Relaxed surfaces of InVO4 (Cmcm)

Miller indices refer to the conventional cell with roughly a = 5.8 Å, b = 8.5 Å, c = 6.6 Å. A slab's termination, or an adsorbate's site, needn't be the most stable one. Unless it was free, the lattice is the bulk crystal's, which may come from another functional.

A (011) slab with OH added as an adsorbate (1 H, 6 In, 25 O and 6 V atoms, net moment 1 μB), relaxed in RPBE with the first 19 atoms held:
38
Lattice="5.8377 0 0 0 11.1602 0 0 0 22.322" pbc="T T F"
O 2.919 3.262 5.986
O 2.919 8.602 5.954
O 1.513 5.852 6.167
O 4.324 5.852 6.167
V 2.919 4.965 6.619
In 2.919 1.641 7.205
In 0 6.865 7.247
V 2.919 9.041 7.488
O 2.919 10.8 7.53
O 1.397 8.338 8.249
O 4.441 8.338 8.249
O 2.919 4.861 8.312
O 1.478 2.253 8.701
O 4.36 2.253 8.701
O 0 5.401 8.847
O 0 10.986 8.9
V 0 1.451 9.32
In 2.919 3.495 9.911
In 0 9.075 9.911
V 0.005 5.525 10.515
O 5.833 7.149 10.928
O 5.835 1.61 10.976
O 4.361 4.725 11.147
O 1.494 4.738 11.151
O 2.914 1.976 11.401
O 1.381 9.864 11.468
O 4.445 9.861 11.464
O 2.908 7.427 11.672
V 2.913 9.07 12.112
In 5.828 0.073 12.502
In 2.938 5.476 12.649
V 2.91 1.917 13.097
O 1.509 1.014 13.642
O 4.317 1.023 13.641
O 2.902 3.544 13.656
O 2.917 9.15 13.731
O 3.116 6.325 14.535
H 3.062 7.307 14.456

A (011) slab with OH added as an adsorbate (1 H, 6 In, 25 O and 6 V atoms, net moment 1 μB), relaxed in RPBE with the first 19 atoms held:
38
Lattice="5.8377 0 0 0 11.1602 0 0 0 22.322" pbc="T T F"
O 2.919 3.262 5.986
O 2.919 8.602 5.954
O 1.513 5.852 6.167
O 4.324 5.852 6.167
V 2.919 4.965 6.619
In 2.919 1.641 7.205
In 0 6.865 7.247
V 2.919 9.041 7.488
O 2.919 10.8 7.53
O 1.397 8.338 8.249
O 4.441 8.338 8.249
O 2.919 4.861 8.312
O 1.478 2.253 8.701
O 4.36 2.253 8.701
O 0 5.401 8.847
O 0 10.986 8.9
V 0 1.451 9.32
In 2.919 3.495 9.911
In 0 9.075 9.911
V 0.002 5.582 10.498
O 3.708 9.222 10.636
O 0.081 7.2 10.947
O 5.802 1.492 10.997
O 1.477 4.787 11.116
O 4.318 4.874 11.12
O 2.969 2.285 11.619
O 1.147 9.925 11.691
V 2.855 9.289 12.069
In 2.875 5.667 12.51
O 2.782 7.661 12.799
In 5.755 0.286 12.909
O 3.845 10.281 13.01
V 2.948 2.398 13.315
O 1.484 1.555 13.837
O 2.866 4.095 13.822
O 4.378 1.694 13.901
O 0.859 10.591 14.686
H 0.585 11.13 15.455

A (011) slab (6 In, 24 O and 6 V atoms), relaxed in RPBE with the first 19 atoms held:
36
Lattice="5.8377 0 0 0 11.1602 0 0 0 22.322" pbc="T T F"
O 2.919 3.262 5.986
O 2.919 8.602 5.954
O 1.513 5.852 6.167
O 4.324 5.852 6.167
V 2.919 4.965 6.619
In 2.919 1.641 7.205
In 0 6.865 7.247
V 2.919 9.041 7.488
O 2.919 10.8 7.53
O 1.397 8.338 8.249
O 4.441 8.338 8.249
O 2.919 4.861 8.312
O 1.478 2.253 8.701
O 4.36 2.253 8.701
O 0 5.401 8.847
O 0 10.986 8.9
V 0 1.451 9.32
In 2.919 3.495 9.911
In 0 9.075 9.911
V 0 5.538 10.502
O 0 7.163 10.922
O 0 1.589 10.975
O 1.478 4.736 11.121
O 4.359 4.736 11.121
O 2.918 2.128 11.51
O 1.397 9.812 11.574
O 4.441 9.813 11.574
O 2.919 7.351 12.295
V 2.919 9.11 12.334
In 0 0.125 12.575
In 2.918 5.349 12.617
V 2.919 2.024 13.202
O 1.515 1.134 13.655
O 4.326 1.14 13.655
O 2.917 3.728 13.835
O 2.919 9.551 13.868
